Relaxed structures from a DFT study of an N vacancy near the interface of Al2O3 on GaN(0001)

They can include metastable forms and reference structures, such as a clean host or a free molecule. Learned potentials proposed many of the starting structures, and made any amorphous part.

A periodic cell (Al52Ga75H4N74O79, charge +2, net moment 1 μB), relaxed in r2SCAN:
284
Lattice="11.4785 0 0 -0.4415 11.47 0 -0.3313 -0.3754 23.6772" pbc="T T T"
N 7.877 5.523 0.038
N 8.757 2.48 0.117
N 2.544 4.04 0.067
N 10.965 4.811 0.144
N 0.813 10.116 0.066
N 6.552 0.199 0.238
N 0.349 1.72 0.199
N 4.762 6.289 0.183
N 6.979 8.579 0.157
N 3.916 9.38 0.206
N 1.692 7.091 0.267
N 10.057 7.861 0.304
N 9.174 10.926 0.292
Ga 5.178 1.516 0.682
Ga 2.17 2.232 0.7
Ga 7.37 3.768 0.682
Ga 10.486 3.036 0.787
Ga 4.325 4.493 0.754
Ga 1.24 5.272 0.807
Ga 9.583 6.034 0.814
Ga 6.57 6.776 0.782
Ga 3.489 7.594 0.837
Ga 5.681 9.855 0.831
Ga 2.565 10.658 0.757
Ga 10.982 11.373 0.814
Ga 8.309 0.758 0.859
Ga 0.351 8.386 0.855
Ga 8.696 9.118 0.892
N 5.183 1.488 2.67
N 2.106 2.25 2.674
N 10.495 3.017 2.735
N 7.39 3.774 2.681
N 4.303 4.53 2.716
N 1.222 5.307 2.75
N 6.528 6.827 2.743
N 2.539 10.667 2.717
N 8.284 0.733 2.784
N 9.603 6.059 2.762
N 3.433 7.602 2.773
N 0.346 8.373 2.787
N 8.717 9.134 2.814
N 5.647 9.895 2.767
N 10.948 11.422 2.754
Ga 3.425 0.986 3.339
Ga 5.634 3.261 3.337
Ga 6.502 0.227 3.366
Ga 0.349 1.745 3.365
Ga 8.716 2.528 3.371
Ga 2.543 4.023 3.357
Ga 10.933 4.799 3.387
Ga 7.835 5.542 3.374
Ga 4.76 6.311 3.362
Ga 1.665 7.087 3.399
Ga 10.045 7.846 3.397
Ga 6.95 8.61 3.412
Ga 3.867 9.403 3.369
Ga 0.79 10.159 3.402
Ga 9.171 10.926 3.404
N 6.495 0.233 5.317
N 3.399 0.997 5.302
N 0.324 1.754 5.33
N 8.71 2.525 5.329
N 5.616 3.283 5.304
N 2.516 4.048 5.321
N 10.915 4.815 5.346
N 7.829 5.571 5.334
N 4.74 6.337 5.323
N 3.849 9.417 5.324
N 0.758 10.163 5.347
N 1.639 7.101 5.356
N 10.029 7.858 5.352
N 6.941 8.636 5.36
N 9.155 10.927 5.356
Ga 5.164 1.501 5.934
Ga 4.284 4.552 5.936
Ga 3.419 7.627 5.924
Ga 11.358 -0.029 5.982
Ga 8.262 0.735 5.954
Ga 2.086 2.271 5.965
Ga 10.473 3.031 5.961
Ga 7.377 3.792 5.955
Ga 1.194 5.314 5.974
Ga 9.586 6.081 5.989
Ga 6.506 6.847 5.959
Ga 0.305 8.384 5.968
Ga 8.714 9.139 5.987
Ga 5.615 9.925 5.958
Ga 2.519 10.689 5.956
N 11.348 -0.029 7.944
N 8.251 0.733 7.912
N 5.14 1.51 7.884
N 2.071 2.305 7.937
N 10.462 3.049 7.922
N 7.362 3.802 7.913
N 4.255 4.573 7.9
N 6.493 6.87 7.918
N 3.401 7.649 7.884
N 0.289 8.385 7.935
N 5.6 9.945 7.917
N 2.488 10.7 7.91
N 1.165 5.346 7.97
N 9.569 6.091 7.964
N 8.713 9.132 7.953
Ga 1.643 7.149 8.444
Ga 6.473 0.272 8.546
Ga 3.385 1.006 8.539
Ga 0.299 1.764 8.54
Ga 8.694 2.515 8.524
Ga 5.584 3.285 8.498
Ga 4.717 6.362 8.48
Ga 6.923 8.669 8.537
Ga 3.824 9.441 8.51
Ga 2.503 4.091 8.575
Ga 10.869 4.818 8.601
Ga 7.795 5.584 8.564
Ga 10.029 7.86 8.626
Ga 0.741 10.154 8.588
Ga 9.131 10.93 8.566
N 5.555 3.295 10.435
N 4.681 6.382 10.419
O 1.706 7.192 10.414
N 6.428 0.329 10.506
N 3.339 1.021 10.499
N 0.295 1.788 10.489
N 8.691 2.519 10.464
N 7.741 5.589 10.542
N 6.882 8.698 10.5
N 3.789 9.462 10.458
N 0.739 10.079 10.549
N 9.106 10.909 10.523
N 2.474 4.185 10.617
N 10.844 4.837 10.624
N 10.031 7.828 10.621
Ga 7.329 3.759 11.044
Ga 2.047 2.321 11.076
Ga 10.425 2.996 11.116
Ga 4.325 4.607 11.062
Ga 6.415 6.901 11.06
Ga 3.488 7.706 11.094
Ga 8.659 9.136 11.132
Ga 5.556 10.023 11.063
Ga 2.462 10.707 11.137
Ga -0.152 -0.036 11.184
Ga 8.224 0.741 11.175
Ga 5.07 1.567 11.168
Ga 1.101 5.468 11.152
Ga 9.475 6.077 11.286
Ga 0.229 8.391 11.428
O 0.661 6.637 12.613
H 8.236 0.682 12.718
O 7.27 3.275 12.844
O 1.889 2.413 12.932
O 4.882 4.738 12.876
O 6.231 7.223 12.917
O 3.775 7.602 12.932
O 5.193 10.141 12.872
O 4.659 1.912 13.001
O 8.639 8.724 12.987
O 2.424 10.787 13.03
O 10.334 2.753 13.052
O 8.921 6.038 13.118
O -0.047 9.272 13.175
Al 0.388 2.227 13.842
Al 5.62 3.259 13.757
Al 4.207 6.077 13.788
Al 7.769 7.305 13.762
Al 5.156 8.601 13.761
Al 8.667 2.798 13.868
Al 0.92 10.612 13.992
Al 9.989 8.934 14.102
Al 3.994 11.053 14.056
O 0.082 0.495 14.221
Al 3.063 2.257 14.332
Al 0.952 6.165 14.279
O 2.624 5.762 14.491
O -0.271 4.98 14.701
Al 9.488 5.622 14.796
O 8.684 1.282 14.855
O 6.743 8.532 14.903
O 5.676 0.393 15.038
O 4.196 3.496 14.996
O 4.155 9.459 14.996
O 8.935 3.988 15.106
O 9.781 7.482 15.091
O 3.328 0.7 15.153
O 6.701 2.927 15.207
O 9.309 10.129 15.242
Al 10.141 0.379 15.311
O 1.407 2.582 15.289
O 7.47 5.994 15.422
O 4.766 6.663 15.384
O 0.992 9.969 15.557
Al 7.069 1.146 15.651
Al 7.786 9.546 15.992
O 1.003 6.508 16.146
Al 7.49 4.212 16.217
Al 2.878 6.474 16.199
Al 6.368 7.221 16.191
Al 4.584 0.852 16.528
Al 0.004 5.078 16.489
O 7.236 11.025 16.632
O 10.661 1.418 16.665
Al 4.381 3.922 16.709
Al 4.083 9.213 16.71
Al 0.871 2.091 16.882
O 9.89 5.769 16.894
O 2.692 8.134 16.894
Al 9.667 7.539 17.044
O 7.989 8.13 17.017
Al 1.123 9.083 16.974
O 6.218 1.472 17.249
O 3.851 2.351 17.333
O 5.989 4.56 17.314
O 3.229 5.16 17.357
O 5.372 8.134 17.4
O 10.883 8.778 17.439
O 0.265 3.669 17.486
O 4.048 10.782 17.53
O 8.609 3.773 17.672
Al 9.662 2.385 17.871
Al 7.169 0.36 18.126
O 1.636 1.405 18.286
O 8.641 1.122 18.597
O 1.63 9.822 18.56
Al 9.127 5.282 18.681
O 9.704 7.132 18.946
Al 3.384 2.317 19.055
Al 5.099 7.695 19.108
Al 10.358 9.327 19.084
Al 5.933 4.648 19.179
Al 1.627 -0.056 19.297
Al 2.946 5.343 19.305
O 4.674 6.012 19.345
O 1.632 6.629 19.347
O 8.752 10.086 19.318
O 5.977 10.808 19.328
O -0.557 11.031 19.267
O 10.652 2.202 19.356
Al 0.376 3.504 19.436
O 2.2 3.69 19.4
Al 4.16 10.644 19.442
O 10.747 4.934 19.452
O 3.779 8.808 19.492
Al 9.941 0.513 19.657
O 3.481 0.587 19.679
O 4.885 3.274 19.666
O 7.59 5.158 19.665
Al 1.966 8.409 19.694
Al -0.212 6.654 19.836
O 6.547 8.09 19.948
Al 7.192 9.669 19.88
O 0.111 8.475 20.091
O 1.619 -0.291 21.173
O 6.768 2.089 21.331
O 0.55 3.621 21.324
O 3.062 5.197 21.278
O 9.365 0.654 21.369
O 4.019 10.609 21.385
O 3.44 2.316 21.534
O 5.833 4.804 21.516
O 2.045 8.616 21.5
Al 5.286 2.962 21.564
O 8.993 3.861 21.58
O 10.787 6.317 21.565
O 7.311 9.757 21.64
Al 3.215 0.47 21.709
Al 7.633 5.143 21.651
O 8.052 6.927 21.719
O 4.861 7.644 21.741
Al 2.271 3.684 21.848
O 10.069 9.287 21.766
Al 0.498 9.591 21.816
Al 8.372 2.148 21.913
Al 6.663 8.079 21.906
Al 10.626 4.524 21.951
Al 4.497 5.909 22.005
Al 3.68 8.989 22.035
Al 9.65 7.546 22.16
Al 8.81 10.508 22.155
H 6.251 -0.206 22.893
H -0.007 1.326 22.855
H 1.364 6.75 22.924
N 5.281 2.894 23.644
N 3.111 0.545 23.663

A periodic cell (Al52Ga75H4N74O79, charge +3), relaxed in HSE06:
284
Lattice="11.4785 0 0 -0.4415 11.47 0 -0.3313 -0.3754 23.6772" pbc="T T T"
N 7.877 5.524 0.048
N 8.758 2.48 0.129
N 2.543 4.04 0.075
N 0.813 10.12 0.082
N 0.349 1.721 0.216
N 10.967 4.811 0.152
N 4.761 6.293 0.188
N 6.978 8.582 0.163
N 3.914 9.382 0.209
N 6.552 0.2 0.25
N 1.69 7.094 0.279
N 10.059 7.863 0.308
N 9.177 10.928 0.296
Ga 5.178 1.519 0.687
Ga 2.17 2.234 0.707
Ga 7.37 3.77 0.684
Ga 10.486 3.037 0.796
Ga 4.325 4.497 0.757
Ga 1.24 5.274 0.812
Ga 9.584 6.036 0.814
Ga 6.569 6.779 0.781
Ga 3.488 7.597 0.84
Ga 5.679 9.856 0.833
Ga 2.566 10.66 0.762
Ga 10.981 11.375 0.825
Ga 8.31 0.758 0.865
Ga 0.35 8.388 0.862
Ga 8.697 9.12 0.891
N 5.182 1.49 2.679
N 2.104 2.251 2.686
N 10.495 3.018 2.749
N 7.39 3.775 2.689
N 4.301 4.532 2.722
N 6.527 6.829 2.746
N 2.537 10.669 2.729
N 8.284 0.734 2.795
N 1.222 5.309 2.759
N 9.603 6.061 2.767
N 3.432 7.604 2.779
N 0.345 8.376 2.798
N 8.717 9.136 2.82
N 5.645 9.896 2.772
N 10.946 11.423 2.769
Ga 3.425 0.988 3.341
Ga 5.633 3.264 3.337
Ga 6.5 0.228 3.364
Ga 0.347 1.747 3.372
Ga 8.715 2.53 3.373
Ga 2.543 4.025 3.359
Ga 10.932 4.801 3.389
Ga 7.835 5.544 3.371
Ga 4.76 6.312 3.36
Ga 1.665 7.088 3.399
Ga 10.043 7.846 3.396
Ga 6.949 8.61 3.408
Ga 3.867 9.403 3.369
Ga 0.789 10.161 3.407
Ga 9.17 10.926 3.408
N 6.492 0.234 5.322
N 3.397 1.001 5.312
N 8.709 2.527 5.339
N 5.614 3.285 5.309
N 2.514 4.049 5.329
N 7.828 5.572 5.338
N 4.739 6.338 5.326
N 3.849 9.417 5.33
N 0.322 1.754 5.351
N 10.914 4.816 5.354
N 1.639 7.101 5.363
N 10.028 7.858 5.358
N 6.94 8.636 5.362
N 0.755 10.167 5.365
N 9.155 10.927 5.374
Ga 8.255 0.74 5.948
Ga 5.165 1.504 5.931
Ga 4.284 4.555 5.932
Ga 3.42 7.627 5.922
Ga 2.525 10.691 5.948
Ga 11.356 -0.027 5.986
Ga 2.087 2.275 5.964
Ga 10.47 3.036 5.961
Ga 7.374 3.796 5.952
Ga 1.193 5.316 5.972
Ga 9.583 6.082 5.986
Ga 6.504 6.847 5.955
Ga 0.304 8.38 5.961
Ga 8.71 9.133 5.979
Ga 5.616 9.925 5.953
N 8.24 0.738 7.916
N 5.137 1.513 7.886
N 10.461 3.054 7.936
N 7.361 3.805 7.916
N 4.254 4.575 7.902
N 6.49 6.869 7.919
N 3.4 7.649 7.889
N 0.289 8.383 7.94
N 5.602 9.945 7.919
N 2.497 10.703 7.912
N 11.342 -0.027 7.993
N 2.068 2.311 7.952
N 1.163 5.348 7.978
N 9.568 6.093 7.967
N 8.706 9.125 7.956
Ga 1.646 7.147 8.442
Ga 6.461 0.271 8.545
Ga 3.388 1.011 8.537
Ga 0.303 1.791 8.523
Ga 8.687 2.521 8.522
Ga 5.582 3.29 8.493
Ga 4.717 6.361 8.479
Ga 6.914 8.661 8.535
Ga 3.831 9.437 8.505
Ga 0.768 10.138 8.547
Ga 9.091 10.918 8.53
Ga 2.506 4.101 8.575
Ga 10.867 4.827 8.603
Ga 7.793 5.587 8.563
Ga 10.026 7.857 8.624
N 5.55 3.299 10.431
N 4.679 6.382 10.42
O 1.695 7.213 10.425
N 6.423 0.326 10.509
N 3.336 1.026 10.498
N 0.288 1.765 10.537
N 8.689 2.519 10.463
N 7.742 5.591 10.543
N 6.879 8.699 10.502
N 3.784 9.461 10.456
N 9.096 10.898 10.538
N 2.465 4.191 10.619
N 10.847 4.831 10.632
N 10.034 7.826 10.621
N 0.743 10.098 10.559
Ga 11.32 -0.06 10.794
Ga 7.321 3.764 11.04
Ga 2.066 2.333 11.092
Ga 10.404 3.006 11.139
Ga 4.324 4.609 11.068
Ga 6.412 6.899 11.069
Ga 3.493 7.706 11.098
Ga 8.649 9.108 11.146
Ga 5.552 10.019 11.071
Ga 2.487 10.716 11.139
Ga 8.202 0.758 11.179
Ga 5.072 1.575 11.167
Ga 1.098 5.48 11.155
Ga 9.471 6.074 11.295
Ga 0.222 8.379 11.442
O 0.67 6.649 12.625
H 8.261 0.66 12.721
O 7.258 3.261 12.829
O 1.884 2.42 12.936
O 4.875 4.734 12.88
O 6.235 7.216 12.921
O 3.782 7.601 12.928
O 5.178 10.128 12.876
O 4.644 1.92 12.991
O 8.642 8.71 12.99
O 2.411 10.789 13.024
O 10.32 2.755 13.055
O 8.933 6.038 13.124
O -0.084 9.346 13.124
Al 0.383 2.256 13.847
Al 5.614 3.251 13.761
Al 4.22 6.083 13.789
Al 7.769 7.289 13.781
Al 5.156 8.591 13.78
Al 8.637 2.81 13.884
Al 0.929 10.614 14.005
O 0.059 0.488 14.07
Al 9.995 8.937 14.1
Al 3.994 11.04 14.067
Al 3.069 2.239 14.334
Al 0.964 6.15 14.288
O 2.639 5.765 14.491
O -0.255 4.959 14.694
O 8.683 1.277 14.834
Al 9.506 5.63 14.811
O 6.748 8.539 14.898
O 5.665 0.413 15.025
O 4.205 3.472 15.005
O 4.156 9.461 15.006
O 3.319 0.675 15.149
O 8.937 4.001 15.102
O 9.804 7.488 15.085
O 6.729 2.926 15.187
O 9.313 10.141 15.218
Al 10.153 0.384 15.253
O 1.409 2.54 15.287
O 7.472 6.009 15.414
O 4.774 6.69 15.372
Al 7.072 1.136 15.644
O 0.923 9.964 15.556
Al 7.799 9.549 15.979
O 1.011 6.488 16.14
Al 7.498 4.214 16.22
Al 2.883 6.474 16.201
Al 6.376 7.236 16.192
Al 4.589 0.847 16.529
Al 0.006 5.067 16.488
O 10.682 1.407 16.613
O 7.227 11.021 16.608
Al 4.388 3.912 16.719
Al 4.084 9.207 16.723
Al 0.879 2.081 16.889
O 9.893 5.764 16.86
O 2.677 8.143 16.873
O 7.995 8.135 17.002
Al 1.111 9.087 16.979
Al 9.666 7.529 17.057
O 6.226 1.465 17.236
O 3.855 2.34 17.338
O 5.997 4.549 17.311
O 3.244 5.161 17.352
O 5.369 8.125 17.407
O 10.877 8.772 17.449
O 0.257 3.652 17.473
O 4.052 10.78 17.531
O 8.626 3.768 17.663
Al 9.685 2.378 17.843
Al 7.179 0.351 18.11
O 1.639 1.402 18.293
O 8.662 1.108 18.559
O 1.619 9.821 18.561
Al 9.131 5.261 18.689
O 9.697 7.09 18.927
Al 3.388 2.317 19.063
Al 5.097 7.697 19.12
Al 10.374 9.349 19.087
Al 5.935 4.646 19.184
Al 1.634 -0.055 19.308
O 10.656 2.197 19.336
Al 2.951 5.341 19.315
O 4.678 6.011 19.348
O 8.761 10.084 19.328
O 5.986 10.811 19.322
O -0.552 11.043 19.279
Al 0.381 3.496 19.438
O 2.201 3.69 19.394
O 10.759 4.923 19.44
O 1.637 6.628 19.351
Al 4.165 10.644 19.446
O 3.772 8.81 19.487
Al 9.939 0.518 19.656
O 3.481 0.584 19.682
O 4.884 3.277 19.669
O 7.593 5.141 19.669
Al 1.957 8.408 19.699
Al -0.217 6.645 19.829
Al 7.198 9.675 19.89
O 6.541 8.102 19.957
O 0.1 8.462 20.085
O 1.624 -0.292 21.181
O 6.77 2.104 21.346
O 0.553 3.62 21.325
O 3.068 5.189 21.281
O 9.36 0.659 21.366
O 4.018 10.608 21.385
O 3.442 2.315 21.536
O 5.835 4.807 21.523
O 2.037 8.621 21.502
Al 5.287 2.969 21.573
O 8.997 3.861 21.592
O 10.777 6.31 21.559
O 7.32 9.756 21.647
Al 3.217 0.469 21.715
Al 7.634 5.14 21.658
O 8.05 6.927 21.724
O 4.858 7.646 21.743
O 10.081 9.289 21.777
Al 0.501 9.599 21.832
Al 8.371 2.152 21.926
Al 2.273 3.682 21.855
Al 6.664 8.08 21.91
Al 10.628 4.522 21.958
Al 4.498 5.909 22.009
Al 3.675 8.99 22.035
Al 9.65 7.545 22.161
Al 8.818 10.51 22.156
H 6.252 -0.205 22.908
H -0.008 1.327 22.875
H 1.359 6.753 22.938
N 3.112 0.548 23.673
N 5.28 2.897 23.657

A periodic cell (Al52Ga75H4N74O79, charge +2, net moment 1 μB), relaxed in HSE06:
284
Lattice="11.4785 0 0 -0.4415 11.47 0 -0.3313 -0.3754 23.6772" pbc="T T T"
N 7.858 5.512 0.049
N 8.744 2.471 0.13
N 2.53 4.027 0.071
N 10.953 4.804 0.14
N 0.8 10.104 0.063
N 6.537 0.186 0.246
N 0.336 1.708 0.209
N 4.745 6.282 0.186
N 6.958 8.572 0.157
N 3.894 9.369 0.193
N 1.677 7.079 0.276
N 10.037 7.852 0.316
N 9.157 10.918 0.287
Ga 5.16 1.499 0.681
Ga 2.158 2.219 0.704
Ga 7.354 3.756 0.688
Ga 10.476 3.028 0.79
Ga 4.31 4.483 0.759
Ga 1.226 5.258 0.812
Ga 9.571 6.021 0.817
Ga 6.554 6.767 0.782
Ga 3.473 7.584 0.839
Ga 5.659 9.842 0.83
Ga 2.548 10.643 0.757
Ga 10.967 11.358 0.815
Ga 8.296 0.747 0.866
Ga 0.337 8.373 0.856
Ga 8.678 9.111 0.892
N 5.179 1.464 2.673
N 2.105 2.225 2.68
N 10.495 2.994 2.742
N 7.39 3.749 2.69
N 4.3 4.508 2.725
N 6.525 6.804 2.746
N 2.537 10.642 2.723
N 8.282 0.712 2.793
N 1.221 5.28 2.759
N 9.604 6.033 2.769
N 3.43 7.578 2.777
N 0.344 8.347 2.791
N 8.714 9.112 2.818
N 5.641 9.871 2.769
N 10.947 11.395 2.758
Ga 3.424 0.96 3.344
Ga 5.634 3.236 3.34
Ga 6.5 0.203 3.369
Ga 0.347 1.72 3.369
Ga 8.72 2.505 3.382
Ga 2.542 3.995 3.37
Ga 10.934 4.771 3.4
Ga 7.834 5.518 3.377
Ga 4.758 6.288 3.368
Ga 1.665 7.06 3.404
Ga 10.044 7.82 3.399
Ga 6.948 8.586 3.412
Ga 3.865 9.375 3.377
Ga 0.788 10.132 3.407
Ga 9.17 10.902 3.407
N 6.507 0.2 5.323
N 3.41 0.962 5.31
N 0.334 1.716 5.336
N 8.73 2.492 5.346
N 5.631 3.247 5.308
N 2.526 4.005 5.339
N 7.841 5.536 5.339
N 4.749 6.304 5.332
N 3.86 9.373 5.336
N 10.93 4.771 5.364
N 1.653 7.058 5.363
N 10.044 7.82 5.359
N 6.953 8.602 5.362
N 0.77 10.123 5.357
N 9.168 10.893 5.361
Ga 5.177 1.467 5.939
Ga 4.301 4.515 5.939
Ga 3.425 7.584 5.946
Ga 11.372 -0.065 5.986
Ga 8.275 0.701 5.961
Ga 2.09 2.224 5.98
Ga 10.496 2.988 5.992
Ga 7.393 3.757 5.963
Ga 1.209 5.276 5.992
Ga 9.6 6.04 5.995
Ga 6.519 6.812 5.963
Ga 0.323 8.337 5.975
Ga 8.728 9.104 5.984
Ga 5.63 9.889 5.96
Ga 2.536 10.65 5.955
N 8.278 0.692 7.921
N 5.163 1.471 7.89
N 7.393 3.76 7.923
N 4.287 4.528 7.899
N 6.519 6.829 7.921
N 3.409 7.591 7.922
N 0.322 8.321 7.948
N 8.74 9.093 7.947
N 5.625 9.903 7.919
N 2.524 10.65 7.907
N -0.103 -0.083 7.951
N 2.075 2.233 7.959
N 10.507 2.988 7.97
N 1.197 5.291 7.996
N 9.6 6.034 7.967
Ga 6.498 0.232 8.548
Ga 3.414 0.954 8.547
Ga 8.722 2.474 8.54
Ga 5.615 3.246 8.505
Ga 4.75 6.313 8.494
Ga 1.657 7.081 8.504
Ga 6.953 8.628 8.536
Ga 3.855 9.391 8.512
Ga 0.32 1.682 8.609
Ga 2.54 4.017 8.567
Ga 10.904 4.772 8.635
Ga 7.824 5.545 8.574
Ga 10.046 7.809 8.614
Ga 0.781 10.098 8.558
Ga 9.159 10.887 8.567
N 5.601 3.258 10.444
N 4.731 6.334 10.434
N 6.464 0.295 10.508
N 3.386 0.948 10.508
N 8.726 2.477 10.481
N 7.784 5.553 10.548
N 6.934 8.672 10.49
N 3.837 9.401 10.459
N 0.809 10.015 10.504
N 9.16 10.876 10.523
N 0.309 1.623 10.625
N 2.552 4.035 10.556
O 1.692 7.109 10.579
N 10.061 7.778 10.587
N 10.887 4.769 10.663
Ga 7.368 3.728 11.047
Ga 2.091 2.221 11.111
Ga 4.359 4.557 11.067
Ga 6.474 6.875 11.097
Ga 3.532 7.65 11.101
Ga 8.713 9.109 11.13
Ga 5.603 9.984 11.054
Ga 2.52 10.637 11.134
Ga 8.26 0.7 11.179
Ga 5.106 1.538 11.175
Ga 10.45 2.927 11.164
Ga -0.552 11.228 11.19
Ga 1.2 5.233 11.278
Ga 9.509 6.041 11.313
Ga 0.257 8.356 11.367
H 8.306 0.639 12.724
O 7.274 3.287 12.854
O 4.859 4.773 12.897
O 6.446 7.344 12.906
O 3.917 7.608 12.914
O 5.253 10.159 12.866
O -0.286 10.307 12.875
O 4.645 1.963 12.993
O 1.887 2.398 12.962
O 8.905 8.883 12.964
O 2.478 10.785 13.018
O 10.341 2.811 13.1
O 8.952 6.091 13.142
O 0.196 7.755 13.194
Al 8.025 7.56 13.73
Al 5.28 8.6 13.744
Al 5.62 3.293 13.766
Al 4.143 6.09 13.811
Al 0.41 2.447 13.938
Al 8.655 2.864 13.914
Al 4.022 11.018 14.025
Al 10.414 9.072 14.072
Al 1.001 10.905 14.069
Al 3.067 2.272 14.34
Al 0.835 6.525 14.285
O 0.193 0.754 14.441
O 2.504 5.996 14.474
O -0.259 5.202 14.706
O 8.655 1.327 14.849
Al 9.427 5.701 14.872
O 6.831 8.573 14.892
O 5.556 0.519 15.029
O 4.185 3.519 15
O 4.254 9.476 14.984
O 3.154 0.623 15.121
O 8.953 4.033 15.146
O 9.584 7.616 15.084
O 6.706 2.968 15.211
O 0.629 9.598 15.208
O 9.404 10.234 15.229
Al 10.149 0.487 15.323
O 1.476 2.8 15.337
O 4.775 6.665 15.372
Al 7.03 1.171 15.632
O 7.484 5.969 15.649
Al 7.906 9.604 15.934
Al 2.904 6.563 16.175
O 0.928 6.782 16.209
Al 6.408 7.283 16.189
Al 7.465 4.24 16.273
Al 4.544 0.875 16.544
Al 0.029 5.234 16.494
O 7.197 11.045 16.549
O 10.633 1.574 16.671
Al 4.34 3.954 16.718
Al 4.124 9.251 16.699
O 2.714 8.226 16.785
Al 0.999 8.861 16.788
Al 0.852 2.237 16.887
O 9.89 5.832 16.888
Al 9.552 7.573 17.061
O 7.931 8.257 17.078
O 6.196 1.466 17.242
O 3.819 2.367 17.323
O 3.174 5.217 17.315
O 5.93 4.502 17.367
O 5.345 8.123 17.398
O 10.784 8.795 17.414
O 0.299 3.824 17.502
O 4.036 10.809 17.516
O 8.586 3.824 17.709
Al 9.609 2.427 17.89
Al 7.164 0.335 18.077
O 1.609 1.45 18.251
O 1.523 9.791 18.407
O 8.622 1.121 18.572
Al 9.085 5.31 18.716
O 9.634 7.119 18.956
Al 10.365 9.406 19.039
Al 3.35 2.327 19.056
Al 5.059 7.701 19.105
Al 1.614 -0.062 19.205
Al 5.889 4.638 19.204
O -0.578 11.098 19.22
O 10.619 2.253 19.349
Al 2.897 5.375 19.31
O 4.625 6.016 19.347
O 1.581 6.66 19.317
O 8.753 10.116 19.349
O 5.974 10.793 19.293
Al 0.349 3.554 19.436
O 2.183 3.715 19.398
O 3.731 8.832 19.444
Al 4.156 10.654 19.433
O 10.694 4.955 19.505
O 3.442 0.574 19.634
Al 1.908 8.453 19.628
Al 9.92 0.551 19.657
O 4.851 3.257 19.692
O 7.543 5.158 19.695
Al -0.272 6.688 19.837
Al 7.189 9.658 19.866
O 6.503 8.097 19.953
O 0.062 8.51 20.062
O 1.599 -0.315 21.12
O 0.534 3.641 21.322
O 3.023 5.207 21.285
O 9.349 0.67 21.371
O 6.753 2.104 21.352
O 3.991 10.61 21.363
O 3.399 2.298 21.525
O 5.795 4.801 21.526
O 2.013 8.62 21.453
Al 5.26 2.955 21.574
O 8.969 3.869 21.598
O 10.769 6.347 21.577
O 7.295 9.753 21.631
Al 3.171 0.456 21.692
Al 7.6 5.14 21.661
O 8.022 6.928 21.731
O 4.825 7.646 21.733
Al 2.249 3.683 21.849
O 10.055 9.288 21.787
Al 0.475 9.589 21.802
Al 8.354 2.158 21.93
Al 10.604 4.544 21.938
Al 6.634 8.081 21.903
Al 4.464 5.909 22.007
Al 3.639 8.988 22.016
Al 8.793 10.51 22.144
Al 9.617 7.554 22.173
H 6.242 -0.22 22.904
H -0.023 1.317 22.868
H 1.345 6.733 22.935
N 3.09 0.529 23.657
N 5.26 2.881 23.655
